Relaxed structures: P6/mmm LaGa2(10-12) on I4/mmm Gd2BiO2(001)

2 cells of LaGa2(10-12) on 5 of Gd2BiO2(001), with [10-1-1] along [2-10]; the film is strained by +1.3% and +0.3% in the plane and −0.6% along its normal. The learned potential PET-MAD placed the film on the substrate, for up to three pairs of terminations. DFT then relaxed up to 6 Å on each side of the interface, with the rest of the substrate held and the rest of the film rigid, and the same atoms of each slab alone.

The interface (10 Bi, 28 Ga, 20 Gd, 14 La and 20 O atoms), relaxed in r2SCAN+rVV10:
92
Lattice="3.8821 7.7642 0 -7.7642 3.8821 0 0 0 38.4" pbc="T T F"
Gd -1.943 1.944 7.045
Gd -5.825 5.826 7.045
Gd -1.943 5.826 7.045
Gd 1.939 5.826 7.045
Gd -1.943 9.708 7.045
O -3.884 1.944 7.996
O -0.002 1.944 7.996
O -5.825 3.884 7.999
O -1.942 3.884 7.999
O 1.94 3.884 7.999
O -3.884 5.827 7.996
O -0.002 5.827 7.996
O -1.942 7.766 7.999
O 1.94 7.766 7.999
O -3.884 9.709 7.996
Gd -0.004 0.002 9.219
Gd -3.886 3.884 9.219
Gd -0.004 3.884 9.219
Gd -3.886 7.766 9.219
Gd -0.004 7.766 9.219
Bi -1.941 1.941 11.269
Bi -5.823 5.823 11.269
Bi -1.941 5.823 11.269
Bi 1.941 5.823 11.269
Bi -1.941 9.705 11.269
Gd -3.923 3.869 13.434
Gd -0.005 3.881 13.42
Gd -3.881 7.746 13.418
Gd 3.846 7.749 13.444
Gd 0.018 7.777 13.442
O -1.967 3.877 14.542
O 0.017 5.836 14.549
O -5.817 7.766 14.542
O -0.029 1.934 14.569
O -5.871 3.863 14.575
O -3.898 5.807 14.584
O -1.931 7.741 14.571
O -3.904 9.678 14.59
O -0.014 9.708 14.616
O 1.934 7.769 14.656
Gd -1.943 1.985 15.719
Gd -5.85 5.838 15.665
Gd -1.925 5.796 15.662
Gd 1.931 5.795 15.717
Gd -1.978 9.666 15.687
Bi 0.006 4.065 17.614
Bi -4.833 3.718 18
Bi -3.609 7.31 18.031
Bi 3.592 7.44 18.36
Bi 0.444 8.627 18.451
La -2.269 4.286 19.694
La -6.181 6.172 19.686
Ga -4.624 9.201 20.322
Ga -0.697 7.25 20.554
Ga 0.674 5.197 20.787
Ga -3.192 7.189 20.873
La -1.725 10.128 21.262
La 2.159 8.187 21.384
Ga -0.302 3.32 22.13
Ga -4.169 5.298 22.193
Ga -2.744 3.295 22.667
Ga -6.606 5.246 22.705
La -5.126 8.222 23.325
La -1.226 6.266 23.351
Ga 0.237 9.24 24.049
Ga -3.635 11.15 24.016
Ga 1.685 7.256 24.523
Ga -2.206 9.184 24.488
La -0.714 2.475 25.272
La -4.596 4.416 25.272
Ga 0.75 5.404 25.907
Ga -3.132 7.345 25.907
Ga -1.664 5.427 26.538
Ga -5.546 7.368 26.538
La -0.184 8.379 27.118
La -4.067 10.32 27.118
Ga -2.652 3.456 27.772
Ga -6.534 5.397 27.772
Ga -1.131 1.643 28.664
Ga -5.013 3.584 28.664
La 0.316 4.529 28.936
La -3.566 6.47 28.936
Ga 1.692 7.288 29.541
Ga -2.19 9.229 29.541
Ga -0.754 7.249 30.13
Ga -4.636 9.19 30.13
La -3.191 2.373 30.952
La -7.073 4.314 30.952
Ga -1.812 5.133 31.108
Ga -5.694 7.074 31.108
Ga -0.399 3.103 31.638
Ga -4.281 5.044 31.638

The strained slab of P6/mmm LaGa2(10-12) alone (28 Ga and 14 La atoms), relaxed in r2SCAN+rVV10:
42
Lattice="3.8821 7.7642 0 -7.7642 3.8821 0 0 0 25.6" pbc="T T F"
La -2.262 4.283 6.785
La -6.146 6.223 6.785
Ga -0.763 7.281 7.395
Ga -4.645 9.223 7.396
Ga 0.597 5.148 7.615
Ga -3.286 7.09 7.614
La 2.05 8.056 8.444
La -1.831 9.997 8.444
Ga -0.359 3.236 9.048
Ga -4.241 5.178 9.048
Ga -2.794 3.22 9.686
Ga -6.676 5.159 9.684
La -1.334 6.138 10.396
La -5.216 8.078 10.395
Ga 0.119 9.046 10.909
Ga -3.763 10.986 10.909
Ga 1.607 7.168 11.602
Ga -2.275 9.11 11.603
La -0.804 2.348 12.277
La -4.686 4.289 12.277
Ga 0.661 5.277 12.912
Ga -3.222 7.218 12.912
Ga -1.754 5.301 13.543
Ga -5.636 7.242 13.543
La -0.274 8.253 14.123
La -4.156 10.194 14.123
Ga -2.742 3.329 14.777
Ga -6.624 5.271 14.777
Ga -1.221 1.517 15.669
Ga -5.103 3.458 15.669
La 0.226 4.403 15.941
La -3.656 6.344 15.941
Ga 1.603 7.162 16.546
Ga -2.28 9.103 16.546
Ga -0.844 7.123 17.135
Ga -4.726 9.064 17.135
La -3.281 2.246 17.957
La -7.163 4.187 17.957
Ga -1.901 5.006 18.113
Ga -5.783 6.947 18.113
Ga -0.488 2.977 18.643
Ga -4.37 4.918 18.643

The interface (10 Bi, 28 Ga, 20 Gd, 14 La and 20 O atoms), relaxed in r2SCAN+rVV10:
92
Lattice="3.8821 7.7642 0 -7.7642 3.8821 0 0 0 38.4" pbc="T T F"
Bi -3.891 3.882 6.641
Bi -0.009 3.882 6.641
Bi -3.891 7.764 6.641
Bi -0.009 7.764 6.641
Bi 3.873 7.764 6.641
Gd -1.952 1.942 9.104
Gd -5.835 5.824 9.104
Gd -1.952 5.824 9.104
Gd 1.93 5.824 9.104
Gd -1.952 9.706 9.104
O -0.009 1.942 10.209
O -5.832 3.883 10.208
O -1.95 3.883 10.208
O 1.932 3.883 10.208
O -3.891 5.825 10.209
O -0.009 5.825 10.209
O -1.95 7.765 10.208
O 1.932 7.765 10.208
O -3.891 9.707 10.209
O -0.009 9.707 10.209
Gd -3.893 3.885 11.287
Gd -0.011 3.885 11.287
Gd -3.893 7.767 11.287
Gd -0.011 7.767 11.287
Gd 3.871 7.767 11.287
Bi -1.941 1.941 13.488
Bi -5.823 5.823 13.488
Bi -1.941 5.823 13.488
Bi 1.941 5.823 13.488
Bi -1.941 9.705 13.488
Gd -0.007 3.838 15.582
Gd -3.825 7.811 15.638
Gd -3.909 3.812 15.659
Gd 0.021 7.835 15.694
Gd -3.883 11.628 15.733
O -3.87 5.811 16.689
O 0.008 5.823 16.697
O -5.807 7.772 16.711
O -0.003 1.936 16.842
O -1.943 3.816 16.755
O -5.816 3.84 16.918
O -1.906 7.818 16.883
O 1.936 7.791 16.937
O -3.856 9.699 16.932
O -3.873 1.951 16.99
Gd -1.95 5.768 17.761
Gd 1.87 5.777 17.827
Gd -5.784 5.865 17.819
Gd -1.897 1.995 18.028
Gd -1.936 9.705 18.068
Ga 0.066 4.247 19.981
Ga -3.764 6.312 20.184
Ga -2.428 4.139 20.508
Ga -6.327 6.124 20.768
Ga -7.385 3.896 21.075
Ga -3.494 1.997 21.177
La -0.973 6.901 21.215
La -4.934 8.834 21.223
Ga -1.955 9.914 22.141
Ga 1.955 7.993 22.209
La -0.58 3.079 22.932
La -4.395 4.977 22.933
Ga -2.908 7.993 23.582
Ga 0.989 6.088 23.651
Ga -1.469 6.03 24.203
Ga -5.36 7.947 24.182
La 0.012 8.995 24.715
La -3.866 10.938 24.707
Ga -2.422 4.131 25.463
Ga -6.304 6.072 25.463
Ga -0.954 2.214 26.093
Ga -4.836 4.155 26.093
La 0.511 5.143 26.727
La -3.371 7.084 26.727
Ga 1.961 8.049 27.349
Ga -1.922 9.99 27.349
Ga -0.441 8.1 28.03
Ga -4.323 10.041 28.03
La -2.87 3.229 28.496
La -6.752 5.17 28.496
Ga -1.413 6.155 29.255
Ga -5.295 8.096 29.255
Ga 0.031 4.189 29.883
Ga -3.851 6.13 29.883
La 1.492 7.107 30.483
La -2.39 9.048 30.483
Ga -0.947 2.23 31.259
Ga -4.83 4.171 31.259
Ga -3.473 2.031 31.447
Ga -7.355 3.972 31.447
La -1.991 5.006 32.052
La -5.873 6.947 32.052

The strained slab of P6/mmm LaGa2(10-12) alone (28 Ga and 14 La atoms), relaxed in r2SCAN+rVV10:
42
Lattice="3.8821 7.7642 0 -7.7642 3.8821 0 0 0 25.6" pbc="T T F"
Ga 0.172 4.332 6.803
Ga -3.71 6.273 6.803
Ga -2.302 4.235 7.36
Ga -6.185 6.176 7.36
La -0.909 7.022 7.524
La -4.791 8.963 7.524
Ga -3.356 2.127 8.359
Ga -7.238 4.068 8.358
Ga 1.972 7.931 9.006
Ga -1.911 9.872 9.006
La -0.522 2.943 9.581
La -4.404 4.884 9.581
Ga 0.933 5.855 9.944
Ga -2.949 7.796 9.945
Ga -1.425 5.991 10.83
Ga -5.307 7.932 10.83
La -0.009 8.821 11.395
La -3.892 10.762 11.395
Ga -2.405 4.03 12.056
Ga -6.287 5.971 12.056
Ga -0.937 2.112 12.687
Ga -4.819 4.053 12.687
La 0.527 5.042 13.32
La -3.355 6.983 13.32
Ga 1.977 7.948 13.942
Ga -1.905 9.889 13.942
Ga -0.424 7.998 14.624
Ga -4.306 9.94 14.624
La -2.853 3.128 15.089
La -6.735 5.069 15.089
Ga -1.396 6.054 15.848
Ga -5.278 7.995 15.848
Ga 0.047 4.088 16.476
Ga -3.835 6.029 16.476
La 1.508 7.006 17.077
La -2.374 8.947 17.077
Ga -0.931 2.129 17.853
Ga -4.813 4.07 17.853
Ga -3.456 1.93 18.04
Ga -7.339 3.871 18.04
La -1.975 4.905 18.645
La -5.857 6.846 18.645

The interface (10 Bi, 28 Ga, 20 Gd, 14 La and 20 O atoms), relaxed in r2SCAN+rVV10:
92
Lattice="3.8821 7.7642 0 -7.7642 3.8821 0 0 0 38.4" pbc="T T F"
Gd -1.943 1.944 7.007
Gd -5.825 5.826 7.007
Gd -1.943 5.826 7.007
Gd 1.939 5.826 7.007
Gd -1.943 9.708 7.007
O -3.884 1.944 7.958
O -0.002 1.944 7.958
O -5.825 3.884 7.961
O -1.942 3.884 7.961
O 1.94 3.884 7.961
O -3.884 5.827 7.958
O -0.002 5.827 7.958
O -1.942 7.766 7.961
O 1.94 7.766 7.961
O -3.884 9.709 7.958
Gd -0.004 0.002 9.181
Gd -3.886 3.884 9.181
Gd -0.004 3.884 9.181
Gd -3.886 7.766 9.181
Gd -0.004 7.766 9.181
Bi -1.941 1.941 11.231
Bi -5.823 5.823 11.231
Bi -1.941 5.823 11.231
Bi 1.941 5.823 11.231
Bi -1.941 9.705 11.231
Gd -3.861 3.847 13.439
Gd -0.018 3.861 13.398
Gd -3.869 7.737 13.392
Gd 3.863 7.74 13.406
Gd 0.019 7.785 13.439
O -0.035 1.914 14.51
O -5.825 3.854 14.502
O -3.863 5.806 14.512
O 0.006 5.815 14.523
O -5.827 7.728 14.49
O -1.925 7.774 14.537
O -3.889 9.676 14.513
O -1.928 3.854 14.582
O 1.934 7.751 14.588
O -3.854 1.935 14.652
Gd -5.849 5.796 15.634
Gd -1.921 5.824 15.647
Gd 1.94 5.762 15.636
Gd -1.964 9.705 15.682
Gd -1.882 1.924 15.752
Bi -4.059 11.289 17.65
Bi 0.218 3.744 17.829
Bi -3.859 4.629 17.796
Bi -3.67 7.88 18.022
Bi -0.509 7.648 18.221
Ga -0.848 1.685 19.462
Ga -3.296 1.752 20.072
Ga -7.099 3.671 20.232
Ga -4.614 3.842 20.174
La -1.662 4.742 20.3
La -5.694 6.649 20.423
Ga -0.338 7.497 21.237
Ga -4.231 9.446 21.359
Ga 1.129 5.566 21.959
Ga -2.764 7.516 22.042
La 2.523 8.424 22.496
La -1.399 10.254 22.605
Ga -3.826 5.372 22.759
Ga 0.075 3.525 22.915
Ga -2.27 3.661 23.811
Ga -6.152 5.602 23.803
La -0.874 6.443 24.351
La -4.758 8.396 24.374
Ga -3.257 1.684 25.016
Ga -7.139 3.625 25.016
Ga 2.094 7.53 25.647
Ga -1.789 9.471 25.647
La -0.324 2.696 26.28
La -4.206 4.637 26.28
Ga 1.126 5.602 26.902
Ga -2.756 7.543 26.902
Ga -1.276 5.652 27.584
Ga -5.158 7.593 27.584
La 0.178 8.546 28.05
La -3.704 10.487 28.05
Ga -2.248 3.708 28.809
Ga -6.13 5.649 28.809
Ga -0.804 1.742 29.437
Ga -4.686 3.683 29.437
La 0.657 4.66 30.037
La -3.225 6.601 30.037
Ga 2.1 7.547 30.813
Ga -1.782 9.488 30.813
Ga -0.426 7.348 31
Ga -4.308 9.289 31
La -2.826 2.559 31.605
La -6.708 4.5 31.605
